Relaxed structures: F-43m BeTe(110) on P4mm PbTiO3(100)

2 cells of BeTe(110) on 3 of PbTiO3(100), with [1-10] along [001]; the film is strained by +3.5% and +3.5% in the plane and −1.3% along its normal. The learned potential PET-MAD placed the film on the substrate, for up to three pairs of terminations. DFT then relaxed up to 6 Å on each side of the interface, with the rest of the substrate held and the rest of the film rigid, and the same atoms of each slab alone.

The interface (20 Be, 45 O, 15 Pb, 20 Te and 15 Ti atoms), relaxed in r2SCAN+rVV10:
115
Lattice="0 4.1329 0 -11.686 0 0 0 0 51.2" pbc="T T F"
O -9.741 2.581 6.708
O -5.845 2.581 6.708
O -1.95 2.581 6.708
Pb -11.676 3.959 6.719
Pb -7.781 3.959 6.719
Pb -3.886 3.959 6.719
O -9.745 0.439 8.568
O -5.849 0.439 8.568
O -1.954 0.439 8.568
Ti -9.734 2.214 8.555
Ti -5.839 2.214 8.555
Ti -1.944 2.214 8.555
O -7.793 2.579 8.587
O -3.898 2.579 8.587
O -0.002 2.579 8.587
O -9.742 2.558 10.559
O -5.847 2.558 10.559
O -1.951 2.558 10.559
Pb -11.678 4.118 10.583
Pb -7.783 4.118 10.583
Pb -3.887 4.118 10.583
O -9.738 0.443 12.493
O -5.843 0.443 12.493
O -1.948 0.443 12.493
Ti -9.738 2.231 12.493
Ti -5.843 2.231 12.493
Ti -1.948 2.231 12.493
O -7.791 2.542 12.493
O -3.895 2.542 12.493
O 0 2.542 12.493
Pb -7.791 0.016 14.441
Pb -3.895 0.016 14.441
Pb 0 0.016 14.441
O -9.738 2.542 14.441
O -5.843 2.542 14.441
O -1.948 2.542 14.441
O -9.738 0.443 16.389
O -5.843 0.443 16.389
O -1.948 0.443 16.389
Ti -9.738 2.231 16.389
Ti -5.843 2.231 16.389
Ti -1.948 2.231 16.389
O -7.791 2.542 16.389
O -3.895 2.542 16.389
O 0 2.542 16.389
Pb -7.791 0.016 18.336
Pb -3.895 0.016 18.336
Pb 0 0.016 18.336
O -9.738 2.542 18.336
O -5.843 2.542 18.336
O -1.948 2.542 18.336
O -0.013 2.53 20.25
O -5.821 0.449 20.27
O -9.726 0.465 20.281
O -1.987 0.459 20.301
Ti -9.772 2.241 20.282
Ti -5.855 2.221 20.257
Ti -1.926 2.236 20.264
O -7.772 2.546 20.297
O -3.891 2.569 20.259
Pb -3.83 0.032 22.172
Pb -7.928 0.103 22.247
O -9.757 2.574 22.207
O -1.99 2.562 22.229
O -5.701 2.421 22.263
Pb -0.036 0.09 22.473
O -7.713 2.52 23.854
O -9.704 0.484 24.088
O -1.981 0.474 24.089
Ti -2.092 2.226 24.12
Ti -9.782 2.251 24.119
Ti -5.887 2.279 24.076
O -11.642 2.501 24.175
O -3.953 2.503 24.23
O -6.038 0.499 24.765
Be -6.766 0.449 26.137
Te -8.148 2.525 26.657
Te -1.87 2.551 26.927
Be -0.742 0.486 27.361
Te -5.024 0.457 28.476
Be -3.636 2.525 28.679
Te -10.637 0.465 28.838
Be -9.248 2.53 28.795
Be -6.342 0.465 30.585
Be -0.607 0.466 30.71
Te -7.772 2.532 30.698
Te -2.053 2.532 30.654
Te -10.761 0.467 32.629
Te -4.918 0.467 32.629
Be -9.324 2.532 32.63
Be -3.481 2.532 32.63
Be -6.402 0.465 34.599
Be -0.559 0.465 34.599
Te -7.839 2.534 34.598
Te -1.996 2.534 34.598
Te -10.761 0.467 36.567
Te -4.918 0.467 36.567
Be -9.324 2.532 36.569
Be -3.481 2.532 36.569
Be -6.402 0.465 38.538
Be -0.559 0.465 38.538
Te -7.839 2.534 38.537
Te -1.996 2.534 38.537
Te -10.77 0.468 40.498
Te -4.927 0.468 40.498
Be -9.335 2.535 40.488
Be -3.492 2.535 40.488
Be -6.394 0.47 42.509
Be -0.551 0.47 42.509
Te -7.824 2.535 42.46
Te -1.981 2.535 42.46
Be -9.731 2.534 43.916
Be -3.888 2.534 43.916
Te -10.83 0.466 44.514
Te -4.987 0.466 44.514

The strained slab of F-43m BeTe(110) alone (20 Be and 20 Te atoms), relaxed in r2SCAN+rVV10:
40
Lattice="0 4.1329 0 -11.686 0 0 0 0 32" pbc="T T F"
Te -7.899 2.532 7.07
Te -2.054 2.532 7.071
Be -6.797 0.466 7.669
Be -0.953 0.466 7.667
Te -10.736 0.469 9.12
Te -4.892 0.469 9.121
Be -9.308 2.536 9.074
Be -3.465 2.536 9.074
Be -6.4 0.468 11.093
Be -0.556 0.468 11.093
Te -7.837 2.534 11.082
Te -1.994 2.534 11.082
Te -10.75 0.466 13.044
Te -4.907 0.466 13.044
Be -9.313 2.531 13.046
Be -3.47 2.531 13.046
Be -6.392 0.464 15.015
Be -0.549 0.464 15.015
Te -7.829 2.533 15.014
Te -1.986 2.533 15.014
Te -10.75 0.466 16.983
Te -4.907 0.466 16.983
Be -9.313 2.531 16.985
Be -3.47 2.531 16.985
Be -6.392 0.464 18.954
Be -0.549 0.464 18.954
Te -7.829 2.533 18.953
Te -1.986 2.533 18.953
Te -10.759 0.467 20.914
Te -4.916 0.467 20.914
Be -9.324 2.534 20.903
Be -3.481 2.534 20.903
Be -6.383 0.469 22.925
Be -0.54 0.469 22.925
Te -7.813 2.534 22.876
Te -1.97 2.534 22.876
Be -9.721 2.533 24.332
Be -3.878 2.533 24.332
Te -10.82 0.465 24.93
Te -4.977 0.465 24.93

The interface (20 Be, 45 O, 15 Pb, 20 Te and 15 Ti atoms), relaxed in r2SCAN+rVV10:
115
Lattice="0 4.1329 0 -11.686 0 0 0 0 51.84" pbc="T T F"
O -11.683 2.51 6.742
O -7.788 2.51 6.742
O -3.892 2.51 6.742
O -9.738 0.468 6.853
O -5.842 0.468 6.853
O -1.947 0.468 6.853
Ti -9.741 2.236 6.931
Ti -5.845 2.236 6.931
Ti -1.95 2.236 6.931
Pb -7.791 0.076 8.596
Pb -3.896 0.076 8.596
Pb 0 0.076 8.596
O -9.738 2.512 8.741
O -5.843 2.512 8.741
O -1.948 2.512 8.741
O -9.74 0.462 10.706
O -5.844 0.462 10.706
O -1.949 0.462 10.706
Ti -9.745 2.227 10.726
Ti -5.849 2.227 10.726
Ti -1.954 2.227 10.726
O -7.79 2.549 10.703
O -3.894 2.549 10.703
O 0.001 2.549 10.703
Pb -7.791 0.016 12.64
Pb -3.895 0.016 12.64
Pb 0 0.016 12.64
O -9.738 2.542 12.64
O -5.843 2.542 12.64
O -1.948 2.542 12.64
O -9.738 0.443 14.587
O -5.843 0.443 14.587
O -1.948 0.443 14.587
Ti -9.738 2.231 14.587
Ti -5.843 2.231 14.587
Ti -1.948 2.231 14.587
O -7.791 2.542 14.587
O -3.895 2.542 14.587
O 0 2.542 14.587
Pb -7.791 0.016 16.535
Pb -3.895 0.016 16.535
Pb 0 0.016 16.535
O -9.738 2.542 16.535
O -5.843 2.542 16.535
O -1.948 2.542 16.535
O -9.738 0.443 18.483
O -5.843 0.443 18.483
O -1.948 0.443 18.483
Ti -9.738 2.231 18.483
Ti -5.843 2.231 18.483
Ti -1.948 2.231 18.483
O -7.791 2.542 18.483
O -3.895 2.542 18.483
O 0 2.542 18.483
Pb -11.676 0 20.407
Pb -7.778 0.004 20.392
O -9.777 2.563 20.404
O -5.806 2.564 20.403
Pb -3.897 4.132 20.41
O -1.948 2.522 20.454
O -7.785 2.509 22.264
O -9.801 0.435 22.355
O -5.788 0.434 22.371
Ti -9.694 2.23 22.38
Ti -5.856 2.227 22.388
Ti -1.939 2.218 22.413
O -3.878 2.568 22.422
O -0.018 2.562 22.437
O -1.953 0.447 22.454
O -9.677 2.576 24.232
O -5.897 2.579 24.237
Pb -11.438 4.129 24.214
Pb -4.036 4.104 24.238
O -1.991 2.495 24.401
Pb -7.751 4.048 24.353
Be -1.916 2.344 25.877
Te -1.708 0.277 27.137
Te -7.012 0.189 27.452
Be -5.908 2.262 27.956
Te -10.005 2.288 29.201
Be -2.726 0.241 29.384
Be -8.694 0.22 29.456
Te -4.113 2.297 29.458
Be -11.384 2.291 31.214
Te -7.065 0.228 31.327
Te -1.178 0.225 31.273
Be -5.672 2.296 31.394
Be -8.53 0.227 33.272
Be -2.687 0.227 33.272
Te -9.967 2.295 33.27
Te -4.124 2.295 33.27
Te -7.045 0.229 35.24
Te -1.202 0.229 35.24
Be -11.451 2.293 35.241
Be -5.608 2.293 35.241
Be -8.53 0.227 37.211
Be -2.687 0.227 37.211
Te -9.967 2.295 37.209
Te -4.124 2.295 37.209
Te -7.045 0.229 39.179
Te -1.202 0.229 39.179
Be -11.451 2.293 39.18
Be -5.608 2.293 39.18
Be -8.541 0.23 41.129
Be -2.698 0.23 41.129
Te -9.976 2.296 41.14
Te -4.133 2.296 41.14
Te -7.03 0.23 43.102
Te -1.187 0.23 43.102
Be -11.443 2.298 43.151
Be -5.6 2.298 43.151
Be -8.937 0.228 44.558
Be -3.094 0.228 44.558
Te -10.036 2.294 45.156
Te -4.193 2.294 45.156
